Relaxed crystal structures

Sc2ZrNi4Si4 (Immm), relaxed in PBE:
{"group": "Immm", "cell": {"a": 12.685, "b": 6.455, "c": 3.839}, "sites": [["Zr", "2d", 0.5, 0, 0.5], ["Sc", "4e", 0.1257, 0, 0], ["Ni", "8n", 0.323, 0.197, 0], ["Si", "4f", 0.2186, 0.5, 0], ["Si", "4h", 0, 0.1937, 0.5]]}

Sc3Ni4Si2B2 (Immm), relaxed in PBE:
{"group": "Immm", "cell": {"a": 12.267, "b": 6.189, "c": 3.737}, "sites": [["Sc", "2d", 0.5, 0, 0.5], ["Sc", "4e", 0.1192, 0, 0], ["Ni", "8n", 0.3376, 0.199, 0], ["Si", "4f", 0.2195, 0.5, 0], ["B", "4h", 0, 0.1443, 0.5]]}

Sc4Ni7Si6 (Im-3m), relaxed in PBE:
{"group": "Im-3m", "cell": {"a": 7.777}, "sites": [["Sc", "8c", 0.25, 0.25, 0.25], ["Ni", "2a", 0, 0, 0], ["Ni", "12d", 0.25, 0, 0.5], ["Si", "12e", 0.3245, 0, 0]]}

Sc2TiNi3Si3 (Amm2), relaxed in PBE:
{"group": "Amm2", "cell": {"a": 3.832, "b": 10.672, "c": 6.282}, "sites": [["Ti", "2b", 0.5, 0, 0.59], ["Sc", "4e", 0.5, 0.2858, 0.7346], ["Ni", "2a", 0, 0, 0.2537], ["Ni", "4d", 0, 0.1221, 0.8978], ["Si", "2b", 0.5, 0, 0.0037], ["Si", "4d", 0, 0.3409, 0.0214]]}

Sc3Ni4Al2Si2 (Immm), relaxed in PBE:
{"group": "Immm", "cell": {"a": 12.861, "b": 6.591, "c": 3.899}, "sites": [["Sc", "2d", 0.5, 0, 0.5], ["Sc", "4e", 0.1245, 0, 0], ["Ni", "8n", 0.33, 0.1943, 0], ["Al", "4f", 0.2198, 0.5, 0], ["Si", "4h", 0, 0.1859, 0.5]]}

ScZr2Ni4Al2Si2 (Immm), relaxed in PBE:
{"group": "Immm", "cell": {"a": 12.879, "b": 6.526, "c": 3.936}, "sites": [["Sc", "2d", 0.5, 0, 0.5], ["Zr", "4e", 0.1255, 0, 0], ["Ni", "8n", 0.328, 0.1983, 0], ["Al", "4f", 0.2159, 0.5, 0], ["Si", "4h", 0, 0.1888, 0.5]]}
